Relaxed structures: Im-3m Cr(110) on R-3m NaHF2(01-12)

4 cells of Cr(110) on 3 of NaHF2(01-12), with [001] along [20-2-1]; the film is strained by +3.1% and −1.4% in the plane and −0.9% along its normal. The learned potential PET-MAD placed the film on the substrate, for up to three pairs of terminations. DFT then relaxed up to 6 Å on each side of the interface, with the rest of the substrate held and the rest of the film rigid, and the same atoms of each slab alone.

The interface (Cr48F42H21Na21), relaxed in r2SCAN+rVV10:
132
Lattice="3.3591 4.9676 0 -6.7182 4.9676 0 0 0 43.2" pbc="T T F"
F -1.681 1.583 6.696
F -5.04 6.551 6.696
F -1.681 6.551 6.696
Na -3.36 2.957 7.134
Na -0.001 2.957 7.134
H -5.04 5.526 7.054
H -1.681 5.526 7.054
H 1.678 5.526 7.054
Na -3.36 7.924 7.134
F -5.039 4.415 7.468
F -1.68 4.415 7.468
F 1.679 4.415 7.468
F -3.36 2.78 9.379
F -0.001 2.78 9.379
F -3.36 7.748 9.379
H -0.001 1.742 9.819
Na -5.041 4.23 9.774
Na -1.682 4.23 9.774
Na 1.677 4.23 9.774
H -3.36 6.709 9.819
H -0.001 6.709 9.819
F -0.001 0.694 10.249
F -3.361 5.662 10.249
F -0.002 5.662 10.249
F -5.039 3.954 12.058
F -1.68 3.954 12.058
F 1.679 3.954 12.058
Na 0 0.425 12.502
H -1.68 2.909 12.502
H 1.68 2.909 12.502
Na -3.359 5.392 12.502
Na 0 5.392 12.502
H -1.68 7.876 12.502
F -1.68 1.863 12.945
F -5.039 6.83 12.945
F -1.68 6.83 12.945
F 0 0.122 14.737
F -3.359 5.09 14.737
F 0 5.09 14.737
Na -1.68 1.56 15.18
H -3.359 4.044 15.18
H 0 4.044 15.18
Na -5.039 6.528 15.18
Na -1.68 6.528 15.18
H -3.359 9.012 15.18
F -3.359 2.998 15.623
F 0 2.998 15.623
F -3.359 7.966 15.623
F -1.68 1.258 17.415
F -5.039 6.226 17.415
F -1.68 6.226 17.415
Na -3.359 2.696 17.858
Na 0 2.696 17.858
H -5.039 5.18 17.858
H -1.68 5.18 17.858
H 1.68 5.18 17.858
Na -3.359 7.664 17.858
F -5.039 4.134 18.302
F -1.68 4.134 18.302
F 1.68 4.134 18.302
F 0.016 2.396 20.102
F -3.364 7.343 20.109
F -0.011 7.335 20.109
Na -1.683 3.829 20.544
H 0.006 1.378 20.596
Na -5.047 3.844 20.556
Na 1.692 3.859 20.568
H -3.363 6.318 20.592
H -0.011 6.315 20.601
F 0.01 0.351 21.086
F -3.353 5.278 21.058
F -0.015 5.277 21.079
F -1.694 3.363 22.736
F 1.736 3.503 22.786
F -1.725 8.43 22.762
H -1.779 2.474 23.339
Na -3.332 4.876 23.314
Na -0.049 4.87 23.333
H -4.901 7.54 23.327
H -1.726 7.491 23.291
Na 0.024 0.087 23.359
F -1.706 6.408 23.829
F -1.863 1.426 23.939
F -4.822 6.471 23.886
Cr -1.752 6.443 26.048
Cr -4.299 6.398 26.055
Cr 0.776 6.506 26.081
Cr -0.083 1.48 26.287
Cr -3.437 3.963 26.297
Cr -0.927 3.972 26.281
Cr 1.593 3.965 26.272
Cr -2.594 8.927 26.268
Cr -1.771 2.714 28.313
Cr 0.765 2.705 28.302
Cr -5.124 5.202 28.304
Cr -2.62 5.226 28.283
Cr -0.101 5.227 28.277
Cr 2.423 5.206 28.303
Cr -3.431 7.655 28.271
Cr -0.916 7.659 28.282
Cr -0.088 1.47 30.383
Cr -3.449 3.956 30.372
Cr -0.93 3.961 30.368
Cr 1.592 3.954 30.368
Cr -4.288 6.439 30.378
Cr -1.768 6.438 30.373
Cr 0.752 6.438 30.378
Cr -2.606 8.917 30.367
Cr -1.769 2.711 32.456
Cr 0.75 2.711 32.456
Cr -5.128 5.195 32.456
Cr -2.609 5.195 32.456
Cr -0.089 5.195 32.456
Cr 2.43 5.195 32.456
Cr -3.448 7.679 32.456
Cr -0.929 7.679 32.456
Cr -0.089 1.469 34.523
Cr -3.448 3.953 34.523
Cr -0.929 3.953 34.523
Cr 1.59 3.953 34.523
Cr -4.288 6.437 34.523
Cr -1.769 6.437 34.523
Cr 0.75 6.437 34.523
Cr -2.609 8.921 34.523
Cr -1.769 2.711 36.591
Cr 0.75 2.711 36.591
Cr -5.128 5.195 36.591
Cr -2.609 5.195 36.591
Cr -0.089 5.195 36.591
Cr 2.43 5.195 36.591
Cr -3.448 7.679 36.591
Cr -0.929 7.679 36.591

The strained slab of Im-3m Cr(110) alone (Cr48), relaxed in r2SCAN+rVV10:
48
Lattice="3.3591 4.9676 0 -6.7182 4.9676 0 0 0 24" pbc="T T F"
Cr -0.09 1.37 6.832
Cr -3.449 3.854 6.832
Cr -0.93 3.854 6.832
Cr 1.59 3.854 6.832
Cr -4.289 6.338 6.832
Cr -1.769 6.338 6.832
Cr 0.75 6.338 6.832
Cr -2.609 8.821 6.832
Cr -1.769 2.612 8.899
Cr 0.75 2.612 8.899
Cr -5.128 5.096 8.899
Cr -2.609 5.096 8.899
Cr -0.09 5.096 8.899
Cr 2.429 5.096 8.899
Cr -3.449 7.579 8.899
Cr -0.93 7.579 8.899
Cr -0.09 1.37 10.966
Cr -3.449 3.854 10.966
Cr -0.93 3.854 10.966
Cr 1.59 3.854 10.966
Cr -4.289 6.338 10.966
Cr -1.769 6.338 10.966
Cr 0.75 6.338 10.966
Cr -2.609 8.821 10.966
Cr -1.769 2.612 13.034
Cr 0.75 2.612 13.034
Cr -5.128 5.096 13.034
Cr -2.609 5.096 13.034
Cr -0.09 5.096 13.034
Cr 2.429 5.096 13.034
Cr -3.449 7.579 13.034
Cr -0.93 7.579 13.034
Cr -0.09 1.37 15.101
Cr -3.449 3.854 15.101
Cr -0.93 3.854 15.101
Cr 1.59 3.854 15.101
Cr -4.289 6.338 15.101
Cr -1.769 6.338 15.101
Cr 0.75 6.338 15.101
Cr -2.609 8.821 15.101
Cr -1.769 2.612 17.168
Cr 0.75 2.612 17.168
Cr -5.128 5.096 17.168
Cr -2.609 5.096 17.168
Cr -0.09 5.096 17.168
Cr 2.429 5.096 17.168
Cr -3.449 7.579 17.168
Cr -0.93 7.579 17.168
